Relaxed structures from a DFT study of a Si dangling bond (backed by three O) near the interface of SiO2 on Si0.75Ge0.25(001) strained to Si

They can include metastable forms and reference structures, such as a clean host or a free molecule. Learned potentials proposed many of the starting structures, and made any amorphous part.

A reaction's end (Ge20H8O70Si113), relaxed in HSE06:
211
Lattice="10.8886 0 0 0 10.8886 0 0.5327 0.1803 30.2467" pbc="T T T"
O 2.861 8.208 0.173
O 8.357 2.736 0.287
Si 4.423 4.155 0.643
Si 1.692 7.121 0.609
Si 1.284 1.25 0.69
Si 3.992 9.314 0.671
Si 7.283 1.586 0.778
Si 7.477 7.382 0.808
Si 9.154 9.117 0.778
Si 9.473 3.799 0.871
Si 2.839 5.438 1.868
Si 2.837 0.035 1.97
Si 5.696 2.784 2.048
Si 8.345 5.531 2.006
Si 0.119 8.213 1.975
Si 5.609 8.197 1.993
Si 8.306 10.864 2.119
Si 0.082 2.599 2.176
Si 4.226 1.414 3.318
Si 1.527 4.072 3.319
Si 4.223 6.779 3.293
Si 7.013 4.15 3.41
Si 9.727 6.819 3.392
Si 1.492 9.556 3.355
Si 6.876 9.561 3.433
Si 9.638 1.288 3.53
Si 2.898 2.767 4.714
Si 2.888 8.179 4.67
Si 8.323 8.197 4.724
Ge 5.516 0.035 4.793
Si 8.331 2.761 4.786
Ge 0.163 5.41 4.764
Ge 5.553 5.444 4.763
Ge 0.145 10.824 4.849
Ge 1.554 6.834 6.139
Si 4.17 9.509 6.149
Ge 1.54 1.402 6.155
Ge 6.947 1.414 6.18
Si 4.208 4.077 6.169
Si 9.68 4.064 6.184
Ge 6.965 6.845 6.153
Si 9.631 9.483 6.203
Si 2.887 5.447 7.549
Si 8.322 5.432 7.526
Si 0.132 8.154 7.538
Si 5.559 8.2 7.531
Si 2.861 10.877 7.538
Si 0.141 2.73 7.56
Si 5.566 2.759 7.557
Si 8.308 10.889 7.55
Si 4.201 1.383 8.875
Si 9.652 1.375 8.917
Si 1.528 4.071 8.896
Si 6.967 4.086 8.902
Si 4.22 6.836 8.911
Si 9.666 6.793 8.885
Si 1.494 9.515 8.889
Si 6.932 9.537 8.896
Si 8.308 8.163 10.218
Si 2.897 2.74 10.269
Si 8.313 2.747 10.293
Ge 5.587 5.441 10.289
Ge 11.017 5.405 10.273
Si 2.863 8.202 10.276
Ge 5.539 10.91 10.272
Ge 11.007 10.86 10.293
Si 9.608 9.472 11.642
Ge 1.547 1.371 11.676
Ge 6.904 1.417 11.707
Si 4.23 4.07 11.689
Si 9.667 4.064 11.704
Ge 1.526 6.794 11.678
Ge 6.988 6.834 11.696
Si 4.175 9.568 11.683
Si 11.05 2.718 13.041
Si 10.944 8.107 13.008
Si 5.562 8.235 12.994
Si 8.238 10.817 12.983
Si 2.925 5.429 13.067
Si 8.344 5.43 13.093
Si 2.868 10.903 13.133
Si 5.542 2.785 13.157
Si 9.622 1.285 14.24
Si 1.429 9.433 14.315
Si 1.564 4.053 14.4
Si 4.275 6.885 14.37
Si 6.888 9.522 14.421
Si 6.984 4.134 14.495
Si 9.65 6.801 14.493
Si 4.189 1.423 14.554
Si 10.9 10.748 15.584
Si 8.385 2.647 15.678
Si 2.812 8.156 15.698
Ge 11.099 5.41 15.8
Ge 5.776 5.737 15.839
Si 8.265 8.207 15.802
Si 3.022 2.969 15.942
Ge 5.59 10.919 15.887
O 1.062 0.874 16.322
Si 10.078 3.617 16.961
Si 7.31 1.164 17.13
Si 4.207 4.598 17.076
Si 1.816 6.572 17.117
Si 3.969 9.619 17.077
Si 9.413 9.747 17.081
Si 0.806 2.007 17.448
O 2.312 2.622 17.436
Ge 6.936 7.17 17.508
O 3.028 5.602 17.638
O 8.374 10.905 17.628
H 3.04 10.544 17.781
O 5.025 3.984 18.342
H 9.624 4.002 18.309
O 6.814 2.026 18.422
O 1.094 7.207 18.429
O 9.992 8.958 18.398
Si 5.332 8.567 18.602
O 11.205 1.237 18.784
Si 6.319 3.405 19.102
O 7.542 4.476 19.172
O 9.586 6.424 19.206
Si 10.629 7.675 19.164
Si 8.009 6.026 19.401
O 5.937 9.84 19.463
O 4.71 7.546 19.731
Si 10.912 1.237 20.365
O 5.834 3.081 20.592
O 9.323 1.165 20.721
O 11.042 8.155 20.652
O 0.649 2.594 20.939
O 4.649 0.766 21.026
O 7.754 6.327 20.99
Si 5.64 10.387 20.962
O 0.703 10.782 20.981
O 3.247 2.938 21.216
Si 4.534 7.66 21.34
Si 4.708 2.324 21.455
O 1.598 4.94 21.625
Si 10.938 9.444 21.619
O 7.04 10.863 21.584
O 3.011 7.264 21.702
Si 1.789 3.327 21.799
O 4.924 9.176 21.774
Si 8.59 0.249 21.85
O 9.363 9.718 21.883
O 5.489 6.64 22.133
Si 6.979 6.099 22.402
Si 2.313 6.068 22.533
O 6.954 4.541 22.854
O 5.186 2.524 22.989
O 0.792 9.162 23.021
O 8.731 0.98 23.274
O 1.579 2.805 23.312
O 3.459 5.276 23.348
O 1.286 6.666 23.614
O 7.593 6.946 23.637
Si 6.173 3.498 23.826
H 1.976 3.283 24.047
Si 0.596 8.018 24.148
O 9.932 7.728 24.339
Si 8.09 1.233 24.727
O 7.184 2.569 24.669
O 5.305 4.357 24.888
Si 3.904 5.148 24.883
Si 8.536 7.224 24.92
H 2.275 11.022 25.076
O 7.206 10.821 25.155
O 2.712 4.261 25.543
O 1.212 8.483 25.545
O 4.052 6.602 25.551
O 9.326 1.499 25.732
O 8.748 5.846 25.756
O 2.71 10.646 25.841
O 7.965 8.391 25.894
O 5.454 8.848 25.97
Si 6.892 9.582 26.158
O 0.761 2.721 26.427
Si 4.52 7.704 26.645
Si 2.02 9.395 26.604
Si 10.148 2.27 26.883
Si 2.039 3.609 26.859
O 9.351 3.646 27.236
Si 8.977 5.231 27.236
O 3.206 8.461 27.223
O 3.161 2.69 27.558
O 6.943 10.224 27.649
O 5.34 4.185 27.667
O 0.973 9.902 27.733
O 1.633 4.812 27.842
O 5.347 6.868 27.776
O 10.195 6.055 27.945
O 5.404 1.49 28.042
O 10.325 1.192 28.086
O 7.605 5.45 28.054
H 3.071 0.487 28.208
Si 4.598 2.869 28.268
Si 6.023 5.502 28.338
Si 6.207 0.265 28.75
H 3.167 10.851 28.72
Si 0.592 5.569 28.81
Si 10.982 10.761 28.783
O 9.88 9.764 29.441
O 1.409 6.766 29.525
H 7.727 7.332 29.621
O 5.234 10.192 29.617
O 7.295 0.974 29.7
O 4.398 3.193 29.843
O 10.931 4.512 29.888
O 5.779 5.411 29.945
H 2.371 2.377 29.968
O 0.939 0.345 30.075
